Relaxed structures from a DFT study of an adlayer of CHC on Al/Ir-terminated IrAl(110)

They can include metastable forms and reference structures, such as a clean host or a free molecule. Learned potentials proposed many of the starting structures, and made any amorphous part.

A slab (Al32C2HIr32), relaxed in rev-vdW-DF2 with the first 32 atoms held:
67
Lattice="10.4141 0 0 -3.4714 9.8185 0 0 0 25" pbc="T T F"
Ir 0.868 1.227 6
Al 3.471 1.227 6
Ir 6.075 1.227 6
Al 8.678 1.227 6
Al 0 3.682 6
Ir 2.603 3.682 6
Al 5.207 3.682 6
Ir 7.81 3.682 6
Ir -0.868 6.136 6
Al 1.736 6.136 6
Ir 4.339 6.136 6
Al 6.943 6.136 6
Al -1.736 8.591 6
Ir 0.868 8.591 6
Al 3.471 8.591 6
Ir 6.075 8.591 6
Al 0 0 8.126
Ir 2.603 0 8.126
Al 5.207 0 8.126
Ir 7.81 0 8.126
Ir -0.868 2.455 8.126
Al 1.736 2.455 8.126
Ir 4.339 2.455 8.126
Al 6.943 2.455 8.126
Al -1.736 4.909 8.126
Ir 0.868 4.909 8.126
Al 3.471 4.909 8.126
Ir 6.075 4.909 8.126
Ir -2.603 7.364 8.126
Al 0 7.364 8.126
Ir 2.603 7.364 8.126
Al 5.207 7.364 8.126
Ir 0.866 1.233 10.204
Ir 6.099 1.21 10.234
Ir 2.634 3.661 10.223
Ir 7.81 3.696 10.193
Ir -0.872 6.139 10.198
Ir 4.333 6.136 10.204
Ir 0.855 8.587 10.193
Ir 6.02 8.63 10.233
Al 3.472 1.225 10.29
Al 8.694 1.253 10.273
Al 0.016 3.695 10.259
Al 5.209 3.682 10.29
Al 1.729 6.117 10.259
Al 6.94 6.163 10.257
Al -1.761 8.585 10.257
Al 3.452 8.568 10.273
Ir -0.838 2.508 12.267
Ir 4.323 2.466 12.339
Ir 0.867 4.91 12.279
Ir 6.085 4.978 12.268
Ir 2.563 7.318 12.267
Ir 7.79 7.378 12.274
Ir -0.93 9.786 12.268
Ir 7.777 0.024 12.358
Al 7.013 2.646 12.442
Al 1.578 9.688 12.442
Al 10.391 0.009 12.513
Al 1.747 2.463 12.54
Al 3.467 4.896 12.54
Al 5.191 7.382 12.513
Al -1.716 4.965 12.563
Al -0.046 7.327 12.563
C 6.63 0.835 13.641
C 5.545 1.601 13.906
H 5.218 1.832 14.928

A slab (Al32C2HIr32), relaxed in rev-vdW-DF2 with the first 32 atoms held:
67
Lattice="10.4141 0 0 -3.4714 9.8185 0 0 0 25" pbc="T T F"
Ir 0.868 1.227 6
Al 3.471 1.227 6
Ir 6.075 1.227 6
Al 8.678 1.227 6
Al 0 3.682 6
Ir 2.603 3.682 6
Al 5.207 3.682 6
Ir 7.81 3.682 6
Ir -0.868 6.136 6
Al 1.736 6.136 6
Ir 4.339 6.136 6
Al 6.943 6.136 6
Al -1.736 8.591 6
Ir 0.868 8.591 6
Al 3.471 8.591 6
Ir 6.075 8.591 6
Al 0 0 8.126
Ir 2.603 0 8.126
Al 5.207 0 8.126
Ir 7.81 0 8.126
Ir -0.868 2.455 8.126
Al 1.736 2.455 8.126
Ir 4.339 2.455 8.126
Al 6.943 2.455 8.126
Al -1.736 4.909 8.126
Ir 0.868 4.909 8.126
Al 3.471 4.909 8.126
Ir 6.075 4.909 8.126
Ir -2.603 7.364 8.126
Al 0 7.364 8.126
Ir 2.603 7.364 8.126
Al 5.207 7.364 8.126
Ir 0.852 1.225 10.215
Ir 6.086 1.219 10.191
Ir 2.595 3.712 10.219
Al 5.209 3.678 10.248
Ir 7.838 3.681 10.232
Ir -0.841 6.11 10.228
Ir 4.342 6.14 10.196
Ir 0.875 8.585 10.195
Ir 6.073 8.59 10.198
Al 3.473 1.227 10.277
Al 8.681 1.218 10.293
Al 0.004 3.667 10.29
Al 1.748 6.149 10.266
Al 6.939 6.14 10.275
Al -1.733 8.584 10.251
Al 3.476 8.587 10.265
Ir 4.39 2.447 12.269
Ir 6.049 4.87 12.264
Ir -2.575 7.384 12.265
Ir 2.623 7.358 12.275
Ir -0.848 9.766 12.271
Ir 4.331 9.779 12.288
Ir -0.76 2.372 12.368
Ir 0.938 4.795 12.388
Al 1.856 2.363 12.497
Al 6.971 2.424 12.451
Al 3.508 4.899 12.55
Al 8.549 4.981 12.521
Al 0.023 7.335 12.481
Al 5.239 7.335 12.52
Al 1.737 9.807 12.527
Al 6.951 9.78 12.547
C -0.22 4.228 13.812
C 9.14 3.541 14.188
H 8.569 3.362 15.094

A slab (Al32C2HIr32), relaxed in rev-vdW-DF2 with the first 32 atoms held:
67
Lattice="10.4141 0 0 -3.4714 9.8185 0 0 0 25" pbc="T T F"
Ir 0.868 1.227 6
Al 3.471 1.227 6
Ir 6.075 1.227 6
Al 8.678 1.227 6
Al 0 3.682 6
Ir 2.603 3.682 6
Al 5.207 3.682 6
Ir 7.81 3.682 6
Ir -0.868 6.136 6
Al 1.736 6.136 6
Ir 4.339 6.136 6
Al 6.943 6.136 6
Al -1.736 8.591 6
Ir 0.868 8.591 6
Al 3.471 8.591 6
Ir 6.075 8.591 6
Al 0 0 8.126
Ir 2.603 0 8.126
Al 5.207 0 8.126
Ir 7.81 0 8.126
Ir -0.868 2.455 8.126
Al 1.736 2.455 8.126
Ir 4.339 2.455 8.126
Al 6.943 2.455 8.126
Al -1.736 4.909 8.126
Ir 0.868 4.909 8.126
Al 3.471 4.909 8.126
Ir 6.075 4.909 8.126
Ir -2.603 7.364 8.126
Al 0 7.364 8.126
Ir 2.603 7.364 8.126
Al 5.207 7.364 8.126
Ir 0.859 1.234 10.197
Al 3.465 1.23 10.238
Ir 6.084 1.222 10.194
Ir 2.586 3.701 10.242
Ir 7.819 3.675 10.195
Ir -0.866 6.126 10.21
Ir 4.316 6.146 10.242
Al 6.938 6.142 10.238
Ir 0.879 8.593 10.21
Ir 6.065 8.598 10.197
Al 8.677 1.228 10.264
Al -0.004 3.677 10.279
Al 5.21 3.68 10.29
Al 1.734 6.138 10.255
Al -1.744 8.597 10.278
Al 3.475 8.596 10.279
Ir 2.607 0.043 12.267
Ir 7.817 0.009 12.282
Ir 4.337 2.369 12.266
Ir 9.54 2.446 12.282
Ir 6.155 4.94 12.266
Ir 0.87 5.009 12.344
Ir 2.51 7.329 12.344
Ir 7.771 7.346 12.267
Al 1.731 2.489 12.501
Al 6.929 2.464 12.495
Al -1.706 4.916 12.533
Al -0.118 7.447 12.472
Al 5.173 7.356 12.501
Al -3.457 9.808 12.504
Al 1.74 9.788 12.533
Al 3.722 4.732 12.684
C 2.429 5.646 13.76
C 1.343 6.414 14.003
H 0.875 6.745 14.933

A slab (Al32C4H2Ir32), relaxed in rev-vdW-DF2 with the first 32 atoms held:
70
Lattice="10.4141 0 0 -3.4714 9.8185 0 0 0 25" pbc="T T F"
Ir 0.868 1.227 6
Al 3.471 1.227 6
Ir 6.075 1.227 6
Al 8.678 1.227 6
Al 0 3.682 6
Ir 2.603 3.682 6
Al 5.207 3.682 6
Ir 7.81 3.682 6
Ir -0.868 6.136 6
Al 1.736 6.136 6
Ir 4.339 6.136 6
Al 6.943 6.136 6
Al -1.736 8.591 6
Ir 0.868 8.591 6
Al 3.471 8.591 6
Ir 6.075 8.591 6
Al 0 0 8.126
Ir 2.603 0 8.126
Al 5.207 0 8.126
Ir 7.81 0 8.126
Ir -0.868 2.455 8.126
Al 1.736 2.455 8.126
Ir 4.339 2.455 8.126
Al 6.943 2.455 8.126
Al -1.736 4.909 8.126
Ir 0.868 4.909 8.126
Al 3.471 4.909 8.126
Ir 6.075 4.909 8.126
Ir -2.603 7.364 8.126
Al 0 7.364 8.126
Ir 2.603 7.364 8.126
Al 5.207 7.364 8.126
Ir 0.849 1.226 10.188
Al 8.648 1.249 10.234
Ir 6.013 1.261 10.233
Ir 2.616 3.659 10.23
Ir 7.759 3.729 10.233
Ir -0.843 6.12 10.228
Ir 4.365 6.132 10.23
Al -1.727 8.585 10.241
Ir 0.892 8.573 10.228
Ir 6.069 8.609 10.188
Al 3.447 1.188 10.264
Al -0.022 3.677 10.28
Al 5.205 3.683 10.267
Al 1.732 6.139 10.298
Al 6.972 6.173 10.264
Al 3.469 8.613 10.28
Ir 7.803 0.091 12.261
Ir 9.458 2.431 12.261
Ir 0.804 4.902 12.34
Ir -2.572 7.425 12.266
Ir 2.589 7.426 12.34
Ir -0.915 9.768 12.266
Al 1.536 2.293 12.45
Ir 4.277 2.442 12.355
Al 3.374 4.978 12.354
Ir 6.067 4.972 12.355
Al 5.293 7.606 12.45
Al 5.188 0.006 12.507
Al 6.897 2.487 12.528
Al 8.666 4.925 12.507
Al 10.39 0.017 12.627
Al 0.006 7.36 12.571
C 3.105 3.205 13.658
C 4.956 5.822 13.658
C 2.003 3.946 13.909
C 3.889 6.613 13.909
H 1.627 4.136 14.923
H 3.583 6.901 14.923

A slab (Al32C4H2Ir32), relaxed in rev-vdW-DF2 with the first 32 atoms held:
70
Lattice="10.4141 0 0 -3.4714 9.8185 0 0 0 25" pbc="T T F"
Ir 0.868 1.227 6
Al 3.471 1.227 6
Ir 6.075 1.227 6
Al 8.678 1.227 6
Al 0 3.682 6
Ir 2.603 3.682 6
Al 5.207 3.682 6
Ir 7.81 3.682 6
Ir -0.868 6.136 6
Al 1.736 6.136 6
Ir 4.339 6.136 6
Al 6.943 6.136 6
Al -1.736 8.591 6
Ir 0.868 8.591 6
Al 3.471 8.591 6
Ir 6.075 8.591 6
Al 0 0 8.126
Ir 2.603 0 8.126
Al 5.207 0 8.126
Ir 7.81 0 8.126
Ir -0.868 2.455 8.126
Al 1.736 2.455 8.126
Ir 4.339 2.455 8.126
Al 6.943 2.455 8.126
Al -1.736 4.909 8.126
Ir 0.868 4.909 8.126
Al 3.471 4.909 8.126
Ir 6.075 4.909 8.126
Ir -2.603 7.364 8.126
Al 0 7.364 8.126
Ir 2.603 7.364 8.126
Al 5.207 7.364 8.126
Ir 0.89 1.225 10.238
Ir 6.107 1.222 10.214
Ir 2.597 3.684 10.204
Ir 7.818 3.658 10.233
Ir -0.867 6.124 10.187
Al 6.925 6.132 10.232
Ir 4.289 6.164 10.229
Ir 0.897 8.569 10.233
Ir 6.046 8.598 10.22
Al 3.481 1.23 10.267
Al 8.703 1.237 10.279
Al 0.004 3.669 10.272
Al 5.201 3.706 10.252
Al 1.725 6.109 10.262
Al -1.735 8.588 10.281
Al 3.478 8.596 10.251
Ir 2.631 0.006 12.333
Ir 4.348 2.486 12.255
Ir 0.86 4.886 12.281
Ir 6.081 4.952 12.257
Ir 7.782 7.306 12.257
Al 5.293 0.164 12.419
Ir -0.753 2.388 12.365
Al -0.129 7.245 12.431
Ir 2.596 7.378 12.35
Ir 4.474 9.811 12.371
Al 1.779 2.446 12.548
Al 3.494 4.91 12.498
Al 8.674 4.879 12.466
Al 5.22 7.334 12.546
Al -3.359 9.743 12.504
Al 6.85 2.592 12.551
C 1.456 8.183 13.652
C 8.099 1.243 13.825
C 0.382 8.962 13.909
C 8.388 2.472 14.192
H 0.034 9.188 14.924
H 8.388 3.064 15.101

A slab (Al32C4H2Ir32), relaxed in rev-vdW-DF2 with the first 32 atoms held:
70
Lattice="10.4141 0 0 -3.4714 9.8185 0 0 0 25" pbc="T T F"
Ir 0.868 1.227 6
Al 3.471 1.227 6
Ir 6.075 1.227 6
Al 8.678 1.227 6
Al 0 3.682 6
Ir 2.603 3.682 6
Al 5.207 3.682 6
Ir 7.81 3.682 6
Ir -0.868 6.136 6
Al 1.736 6.136 6
Ir 4.339 6.136 6
Al 6.943 6.136 6
Al -1.736 8.591 6
Ir 0.868 8.591 6
Al 3.471 8.591 6
Ir 6.075 8.591 6
Al 0 0 8.126
Ir 2.603 0 8.126
Al 5.207 0 8.126
Ir 7.81 0 8.126
Ir -0.868 2.455 8.126
Al 1.736 2.455 8.126
Ir 4.339 2.455 8.126
Al 6.943 2.455 8.126
Al -1.736 4.909 8.126
Ir 0.868 4.909 8.126
Al 3.471 4.909 8.126
Ir 6.075 4.909 8.126
Ir -2.603 7.364 8.126
Al 0 7.364 8.126
Ir 2.603 7.364 8.126
Al 5.207 7.364 8.126
Ir 0.876 1.236 10.188
Al 3.491 1.214 10.239
Ir 6.124 1.192 10.236
Al -0.02 3.696 10.239
Ir 2.594 3.674 10.188
Ir 7.761 3.718 10.236
Ir 4.364 6.104 10.228
Ir -0.896 6.165 10.227
Ir 0.895 8.563 10.227
Ir 6.049 8.624 10.228
Al 8.691 1.274 10.265
Al 5.194 3.636 10.265
Al 1.723 6.123 10.28
Al 6.959 6.161 10.283
Al -1.724 8.605 10.28
Al 3.454 8.566 10.283
Ir 2.667 0.038 12.266
Ir 4.315 2.388 12.262
Ir -0.845 2.521 12.262
Ir 0.804 4.871 12.266
Ir 2.566 7.333 12.333
Ir -2.567 7.395 12.333
Al 5.207 7.364 12.343
Ir 7.844 0.026 12.359
Al 0.171 0.178 12.45
Ir 6.04 4.883 12.359
Al 6.942 2.455 12.478
Al 3.299 4.731 12.45
Al -0.001 7.364 12.539
Al 1.735 2.455 12.624
Al 8.657 4.938 12.552
Al 1.755 9.79 12.552
C 4.865 5.641 13.67
C 5.548 9.088 13.67
C 3.762 6.383 13.906
C 6.651 8.345 13.906
H 3.383 6.593 14.914
H 7.032 8.136 14.914

A slab (Al32C4H2Ir32), relaxed in rev-vdW-DF2 with the first 32 atoms held:
70
Lattice="10.4141 0 0 -3.4714 9.8185 0 0 0 25" pbc="T T F"
Ir 0.868 1.227 6
Al 3.471 1.227 6
Ir 6.075 1.227 6
Al 8.678 1.227 6
Al 0 3.682 6
Ir 2.603 3.682 6
Al 5.207 3.682 6
Ir 7.81 3.682 6
Ir -0.868 6.136 6
Al 1.736 6.136 6
Ir 4.339 6.136 6
Al 6.943 6.136 6
Al -1.736 8.591 6
Ir 0.868 8.591 6
Al 3.471 8.591 6
Ir 6.075 8.591 6
Al 0 0 8.126
Ir 2.603 0 8.126
Al 5.207 0 8.126
Ir 7.81 0 8.126
Ir -0.868 2.455 8.126
Al 1.736 2.455 8.126
Ir 4.339 2.455 8.126
Al 6.943 2.455 8.126
Al -1.736 4.909 8.126
Ir 0.868 4.909 8.126
Al 3.471 4.909 8.126
Ir 6.075 4.909 8.126
Ir -2.603 7.364 8.126
Al 0 7.364 8.126
Ir 2.603 7.364 8.126
Al 5.207 7.364 8.126
Ir 0.866 1.234 10.195
Ir 2.651 3.648 10.236
Al 0.019 3.709 10.237
Ir 7.817 3.683 10.195
Al 1.716 6.109 10.237
Ir 4.332 6.136 10.195
Ir -0.915 6.17 10.236
Ir 0.869 8.585 10.195
Al 3.464 1.212 10.252
Ir 6.083 1.222 10.276
Al 8.683 1.233 10.291
Al 5.219 3.694 10.252
Al 6.931 6.125 10.252
Al -1.729 8.606 10.252
Al 3.467 8.585 10.291
Ir 6.066 8.597 10.276
Ir 2.604 0 12.259
Ir -0.81 2.536 12.261
Ir 0.868 4.909 12.27
Ir 6.075 4.909 12.26
Ir 2.546 7.282 12.261
Ir 7.811 0 12.421
Ir 4.353 2.445 12.354
Ir 7.796 7.374 12.354
Al 0.071 0.191 12.451
Al 1.756 2.488 12.535
Al 7.099 2.585 12.451
Al -1.711 4.939 12.535
Al 3.446 4.879 12.536
Al 5.05 7.233 12.452
Al -0.02 7.33 12.536
Al 1.664 9.627 12.452
C 5.482 1.646 13.648
C 6.667 8.173 13.648
C 6.561 0.885 13.944
C 5.588 8.934 13.944
H 6.861 0.673 14.979
H 5.288 9.145 14.979

A slab (Al32C6H3Ir32), relaxed in rev-vdW-DF2 with the first 32 atoms held:
73
Lattice="10.4141 0 0 -3.4714 9.8185 0 0 0 25" pbc="T T F"
Ir 0.868 1.227 6
Al 3.471 1.227 6
Ir 6.075 1.227 6
Al 8.678 1.227 6
Al 0 3.682 6
Ir 2.603 3.682 6
Al 5.207 3.682 6
Ir 7.81 3.682 6
Ir -0.868 6.136 6
Al 1.736 6.136 6
Ir 4.339 6.136 6
Al 6.943 6.136 6
Al -1.736 8.591 6
Ir 0.868 8.591 6
Al 3.471 8.591 6
Ir 6.075 8.591 6
Al 0 0 8.126
Ir 2.603 0 8.126
Al 5.207 0 8.126
Ir 7.81 0 8.126
Ir -0.868 2.455 8.126
Al 1.736 2.455 8.126
Ir 4.339 2.455 8.126
Al 6.943 2.455 8.126
Al -1.736 4.909 8.126
Ir 0.868 4.909 8.126
Al 3.471 4.909 8.126
Ir 6.075 4.909 8.126
Ir -2.603 7.364 8.126
Al 0 7.364 8.126
Ir 2.603 7.364 8.126
Al 5.207 7.364 8.126
Ir 0.85 1.24 10.177
Al 3.466 1.198 10.241
Ir 2.611 3.658 10.23
Ir 7.752 3.723 10.228
Ir 4.353 6.127 10.228
Al -1.71 8.605 10.241
Ir 0.888 8.577 10.23
Ir 6.099 8.592 10.23
Ir 6.046 1.241 10.264
Al 8.646 1.248 10.255
Al -0.031 3.706 10.256
Al 5.203 3.668 10.254
Al 1.714 6.136 10.283
Al 6.954 6.144 10.254
Ir -0.89 6.159 10.264
Al 3.465 8.612 10.283
Ir 9.473 2.506 12.246
Ir 2.591 0.009 12.251
Ir 7.777 0.077 12.34
Ir 0.784 4.914 12.34
Ir 6.048 4.928 12.348
Al 3.338 4.953 12.345
Ir 2.54 7.409 12.336
Al 5.121 7.474 12.345
Al 0.03 0.2 12.429
Al 1.557 2.359 12.429
Ir 4.275 2.445 12.357
Ir -2.616 7.427 12.357
Al 5.193 0.009 12.535
Al 6.907 2.479 12.53
Al 8.643 4.935 12.53
Al -0.013 7.374 12.536
C 3.105 3.194 13.684
C 4.904 5.737 13.665
C 6.702 8.281 13.683
C 1.998 3.931 13.92
C 3.821 6.502 13.903
C 5.637 9.078 13.92
H 1.598 4.123 14.923
H 3.46 6.754 14.908
H 5.32 9.388 14.922

A slab (Al32C6H3Ir32), relaxed in rev-vdW-DF2 with the first 32 atoms held:
73
Lattice="10.4141 0 0 -3.4714 9.8185 0 0 0 25" pbc="T T F"
Ir 0.868 1.227 6
Al 3.471 1.227 6
Ir 6.075 1.227 6
Al 8.678 1.227 6
Al 0 3.682 6
Ir 2.603 3.682 6
Al 5.207 3.682 6
Ir 7.81 3.682 6
Ir -0.868 6.136 6
Al 1.736 6.136 6
Ir 4.339 6.136 6
Al 6.943 6.136 6
Al -1.736 8.591 6
Ir 0.868 8.591 6
Al 3.471 8.591 6
Ir 6.075 8.591 6
Al 0 0 8.126
Ir 2.603 0 8.126
Al 5.207 0 8.126
Ir 7.81 0 8.126
Ir -0.868 2.455 8.126
Al 1.736 2.455 8.126
Ir 4.339 2.455 8.126
Al 6.943 2.455 8.126
Al -1.736 4.909 8.126
Ir 0.868 4.909 8.126
Al 3.471 4.909 8.126
Ir 6.075 4.909 8.126
Ir -2.603 7.364 8.126
Al 0 7.364 8.126
Ir 2.603 7.364 8.126
Al 5.207 7.364 8.126
Ir 0.881 1.201 10.21
Al 3.465 1.207 10.24
Al 8.649 1.248 10.232
Ir 6.025 1.258 10.231
Ir 2.624 3.656 10.229
Ir 7.764 3.719 10.233
Ir -0.856 6.121 10.238
Ir 4.377 6.123 10.228
Ir 0.876 8.599 10.244
Ir 6.099 8.609 10.216
Al -0.017 3.672 10.259
Al 5.214 3.675 10.259
Al 1.737 6.137 10.291
Al 6.972 6.156 10.262
Al -1.728 8.573 10.268
Al 3.469 8.606 10.254
Ir 7.79 0.046 12.244
Ir 9.494 2.441 12.247
Ir 4.296 2.419 12.349
Ir 0.834 4.869 12.334
Ir -2.485 7.293 12.341
Ir 2.623 7.41 12.33
Al 1.576 2.31 12.414
Ir 6.079 4.939 12.357
Al 3.4 4.959 12.354
Al 5.282 7.54 12.382
Ir -0.826 9.695 12.373
Al 6.931 2.454 12.512
Al 8.69 4.87 12.537
Al 0.101 7.284 12.532
Al 1.771 9.811 12.539
Al 10.271 0.08 12.581
C 3.139 3.187 13.675
C 4.979 5.793 13.68
C -1.938 9.132 13.844
C 2.036 3.925 13.916
C 3.925 6.601 13.915
C 7.408 8.445 14.184
H 1.654 4.138 14.922
H 3.596 6.902 14.917
H 6.842 8.226 15.085

A slab (Al32C6H3Ir32), relaxed in rev-vdW-DF2 with the first 32 atoms held:
73
Lattice="10.4141 0 0 -3.4714 9.8185 0 0 0 25" pbc="T T F"
Ir 0.868 1.227 6
Al 3.471 1.227 6
Ir 6.075 1.227 6
Al 8.678 1.227 6
Al 0 3.682 6
Ir 2.603 3.682 6
Al 5.207 3.682 6
Ir 7.81 3.682 6
Ir -0.868 6.136 6
Al 1.736 6.136 6
Ir 4.339 6.136 6
Al 6.943 6.136 6
Al -1.736 8.591 6
Ir 0.868 8.591 6
Al 3.471 8.591 6
Ir 6.075 8.591 6
Al 0 0 8.126
Ir 2.603 0 8.126
Al 5.207 0 8.126
Ir 7.81 0 8.126
Ir -0.868 2.455 8.126
Al 1.736 2.455 8.126
Ir 4.339 2.455 8.126
Al 6.943 2.455 8.126
Al -1.736 4.909 8.126
Ir 0.868 4.909 8.126
Al 3.471 4.909 8.126
Ir 6.075 4.909 8.126
Ir -2.603 7.364 8.126
Al 0 7.364 8.126
Ir 2.603 7.364 8.126
Al 5.207 7.364 8.126
Ir 6.103 1.208 10.225
Al 0.038 3.688 10.239
Ir 2.635 3.67 10.228
Ir 7.847 3.675 10.232
Ir -0.874 6.141 10.176
Al -1.786 8.595 10.241
Ir 0.818 8.606 10.229
Ir 6.018 8.619 10.232
Ir 0.868 1.234 10.273
Al 8.701 1.227 10.254
Al 3.468 1.25 10.268
Al 5.211 3.696 10.284
Al 1.744 6.131 10.259
Ir 4.334 6.135 10.257
Al 6.923 6.15 10.26
Al 3.449 8.554 10.272
Ir 4.303 2.483 12.329
Al 6.875 2.545 12.345
Ir 0.886 4.895 12.25
Ir 6.061 4.973 12.342
Ir 2.588 7.316 12.337
Ir 7.772 7.396 12.251
Al 1.705 9.794 12.334
Ir -0.857 2.5 12.358
Al -1.675 5.093 12.429
Al -0.082 7.203 12.431
Ir -0.899 9.795 12.361
Ir 4.332 9.817 12.352
Al 10.39 0.007 12.489
Al 1.751 2.468 12.516
Al 3.475 4.911 12.582
Al 5.18 7.366 12.556
C 6.664 0.81 13.68
C 8.455 3.356 13.674
C 0.199 8.937 13.691
C 5.577 1.572 13.9
C 7.39 4.152 13.914
C 1.264 8.14 13.916
H 5.187 1.817 14.896
H 7.076 4.456 14.92
H 1.602 7.837 14.914

A slab (Al32C6H3Ir32), relaxed in rev-vdW-DF2 with the first 32 atoms held:
73
Lattice="10.4141 0 0 -3.4714 9.8185 0 0 0 25" pbc="T T F"
Ir 0.868 1.227 6
Al 3.471 1.227 6
Ir 6.075 1.227 6
Al 8.678 1.227 6
Al 0 3.682 6
Ir 2.603 3.682 6
Al 5.207 3.682 6
Ir 7.81 3.682 6
Ir -0.868 6.136 6
Al 1.736 6.136 6
Ir 4.339 6.136 6
Al 6.943 6.136 6
Al -1.736 8.591 6
Ir 0.868 8.591 6
Al 3.471 8.591 6
Ir 6.075 8.591 6
Al 0 0 8.126
Ir 2.603 0 8.126
Al 5.207 0 8.126
Ir 7.81 0 8.126
Ir -0.868 2.455 8.126
Al 1.736 2.455 8.126
Ir 4.339 2.455 8.126
Al 6.943 2.455 8.126
Al -1.736 4.909 8.126
Ir 0.868 4.909 8.126
Al 3.471 4.909 8.126
Ir 6.075 4.909 8.126
Ir -2.603 7.364 8.126
Al 0 7.364 8.126
Ir 2.603 7.364 8.126
Al 5.207 7.364 8.126
Ir 0.882 1.222 10.208
Al 3.461 1.208 10.234
Al 8.65 1.248 10.228
Ir 6.01 1.264 10.228
Ir 2.615 3.665 10.23
Ir 7.749 3.734 10.227
Ir 4.36 6.132 10.233
Ir 6.076 8.593 10.202
Al -0.027 3.677 10.263
Al 5.199 3.687 10.262
Ir -0.85 6.142 10.259
Al 1.735 6.137 10.289
Al 6.96 6.167 10.261
Al -1.737 8.582 10.259
Ir 0.861 8.588 10.255
Al 3.462 8.613 10.265
Ir 7.757 0.106 12.256
Ir 4.254 2.439 12.349
Ir 9.423 2.458 12.254
Ir 0.787 4.887 12.332
Ir 2.583 7.44 12.332
Ir 7.713 7.466 12.332
Ir 2.463 0.009 12.359
Al 3.356 4.984 12.351
Ir 6.045 4.975 12.361
Al 5.187 0.017 12.488
Al 1.488 2.35 12.467
Al 6.872 2.495 12.533
Al 8.642 4.914 12.455
Al 0.08 7.286 12.547
Al 5.223 7.617 12.464
Al 10.283 0.084 12.55
C 3.108 3.211 13.672
C 4.933 5.807 13.677
C -1.156 8.601 13.842
C 2.006 3.954 13.917
C 3.862 6.597 13.918
C -1.5 7.389 14.205
H 1.637 4.166 14.928
H 3.534 6.873 14.928
H -1.516 6.78 15.104

A slab (Al32C8H4Ir32), relaxed in rev-vdW-DF2 with the first 32 atoms held:
76
Lattice="10.4141 0 0 -3.4714 9.8185 0 0 0 25" pbc="T T F"
Ir 0.868 1.227 6
Al 3.471 1.227 6
Ir 6.075 1.227 6
Al 8.678 1.227 6
Al 0 3.682 6
Ir 2.603 3.682 6
Al 5.207 3.682 6
Ir 7.81 3.682 6
Ir -0.868 6.136 6
Al 1.736 6.136 6
Ir 4.339 6.136 6
Al 6.943 6.136 6
Al -1.736 8.591 6
Ir 0.868 8.591 6
Al 3.471 8.591 6
Ir 6.075 8.591 6
Al 0 0 8.126
Ir 2.603 0 8.126
Al 5.207 0 8.126
Ir 7.81 0 8.126
Ir -0.868 2.455 8.126
Al 1.736 2.455 8.126
Ir 4.339 2.455 8.126
Al 6.943 2.455 8.126
Al -1.736 4.909 8.126
Ir 0.868 4.909 8.126
Al 3.471 4.909 8.126
Ir 6.075 4.909 8.126
Ir -2.603 7.364 8.126
Al 0 7.364 8.126
Ir 2.603 7.364 8.126
Al 5.207 7.364 8.126
Ir 6.088 1.218 10.218
Al 8.692 1.218 10.243
Al 0.013 3.673 10.243
Ir 7.823 3.673 10.218
Ir -0.855 6.127 10.218
Al 1.749 6.127 10.244
Ir 0.881 8.582 10.218
Al 3.485 8.582 10.244
Ir 0.845 1.244 10.257
Al 3.445 1.246 10.268
Ir 2.581 3.698 10.257
Al 5.181 3.701 10.268
Ir 4.316 6.153 10.257
Al 6.916 6.155 10.268
Al -1.762 8.61 10.268
Ir 6.052 8.608 10.257
Ir 7.793 0.013 12.343
Ir 2.529 0.053 12.327
Al 5.097 0.077 12.328
Ir 4.265 2.507 12.327
Al 6.833 2.532 12.327
Ir 9.529 2.467 12.342
Ir 0.85 4.921 12.342
Ir 6 4.962 12.327
Al 8.569 4.987 12.327
Al -0.11 7.441 12.327
Ir 2.586 7.376 12.343
Ir 7.736 7.417 12.327
Al 10.39 0.017 12.546
Al 1.712 2.472 12.545
Al 3.447 4.926 12.546
Al 5.183 7.381 12.546
C 6.648 0.822 13.679
C 8.384 3.277 13.678
C -0.295 5.731 13.678
C 1.441 8.186 13.679
C 5.567 1.585 13.9
C 7.303 4.04 13.9
C -1.375 6.495 13.9
C 0.36 8.95 13.9
H 5.185 1.854 14.893
H 6.923 4.309 14.894
H -1.756 6.764 14.893
H -0.022 9.219 14.893

A slab (Al32C8H4Ir32), relaxed in rev-vdW-DF2 with the first 32 atoms held:
76
Lattice="10.4141 0 0 -3.4714 9.8185 0 0 0 25" pbc="T T F"
Ir 0.868 1.227 6
Al 3.471 1.227 6
Ir 6.075 1.227 6
Al 8.678 1.227 6
Al 0 3.682 6
Ir 2.603 3.682 6
Al 5.207 3.682 6
Ir 7.81 3.682 6
Ir -0.868 6.136 6
Al 1.736 6.136 6
Ir 4.339 6.136 6
Al 6.943 6.136 6
Al -1.736 8.591 6
Ir 0.868 8.591 6
Al 3.471 8.591 6
Ir 6.075 8.591 6
Al 0 0 8.126
Ir 2.603 0 8.126
Al 5.207 0 8.126
Ir 7.81 0 8.126
Ir -0.868 2.455 8.126
Al 1.736 2.455 8.126
Ir 4.339 2.455 8.126
Al 6.943 2.455 8.126
Al -1.736 4.909 8.126
Ir 0.868 4.909 8.126
Al 3.471 4.909 8.126
Ir 6.075 4.909 8.126
Ir -2.603 7.364 8.126
Al 0 7.364 8.126
Ir 2.603 7.364 8.126
Al 5.207 7.364 8.126
Ir 0.899 1.205 10.204
Al 3.485 1.222 10.226
Ir 6.066 1.242 10.249
Al 8.672 1.245 10.237
Al -0.019 3.682 10.237
Ir 2.619 3.662 10.233
Al 5.212 3.679 10.24
Ir 7.763 3.716 10.23
Ir -0.884 6.14 10.25
Al 6.947 6.133 10.24
Al -1.726 8.58 10.226
Ir 6.099 8.583 10.233
Al 1.713 6.133 10.287
Ir 4.321 6.15 10.263
Ir 0.872 8.588 10.273
Al 3.467 8.614 10.288
Ir 9.502 2.486 12.23
Ir 7.828 0.075 12.329
Ir 4.305 2.459 12.334
Ir 0.803 4.868 12.329
Ir 6.074 4.91 12.337
Ir 7.795 7.395 12.334
Ir -0.847 9.804 12.308
Al 0.044 0.183 12.43
Al 1.578 2.352 12.43
Al 3.358 4.933 12.361
Ir 2.565 7.391 12.423
Al 5.146 7.463 12.361
Al 5.348 0.131 12.481
Al 6.953 2.485 12.542
Al 8.654 4.889 12.542
Al -0.077 7.187 12.481
C 3.14 3.183 13.697
C 4.944 5.709 13.676
C 6.724 8.252 13.696
C 0.239 9.036 13.681
C 2.015 3.9 13.923
C 3.865 6.472 13.936
C 5.672 9.074 13.922
C 1.324 8.269 13.953
H 1.606 4.083 14.924
H 5.363 9.398 14.923
H 3.537 6.703 14.96
H 1.638 8.046 14.983
